Relaxed crystal structures

FeTh2Se5 (C2/c), relaxed in r2SCAN:
{"group": "C2/c", "cell": {"a": 15.697, "b": 6.739, "c": 7.524, "beta": 97.32}, "sites": [["Fe", "4c", 0.25, 0.25, 0], ["Th", "8f", 0.1068, 0.2189, 0.5821], ["Se", "4e", 0, 0.0787, 0.25], ["Se", "8f", 0.0908, 0.3774, 0.9326], ["Se", "8f", 0.2206, 0.0771, 0.312]]}

KFeSe2 (Pna21), relaxed in r2SCAN:
{"group": "Pna2_1", "cell": {"a": 6.713, "b": 10.446, "c": 6.588}, "sites": [["K", "4a", -0.0447, 0.6263, 0.95], ["Fe", "4a", 0.0506, 0.1256, 0.0053], ["Se", "4a", 0.0466, 0.0701, 0.3544], ["Se", "4a", 0.1171, 0.6813, 0.4239]]}

Fe2Se3 (Cmc21), relaxed in r2SCAN:
{"group": "Cmc2_1", "cell": {"a": 11.417, "b": 6.687, "c": 6.427}, "sites": [["Fe", "8b", 0.1631, 0.1586, 0.275], ["Se", "8b", 0.1645, 0.1833, 0.6526], ["Se", "4a", 0, 0.3194, 0.1519]]}

Fe2Se3 (Cc), relaxed in r2SCAN:
{"group": "Cc", "cell": {"a": 11.672, "b": 6.713, "c": 7.384, "beta": 121.36}, "sites": [["Fe", "4a", 0.3333, 0.0745, 0], ["Fe", "4a", 0.6722, 0.0913, 0.0095], ["Se", "4a", 0.1338, 0.0888, 0.3882], ["Se", "4a", 0.4642, 0.0916, 0.376], ["Se", "4a", 0.8005, 0.0796, 0.3931]]}
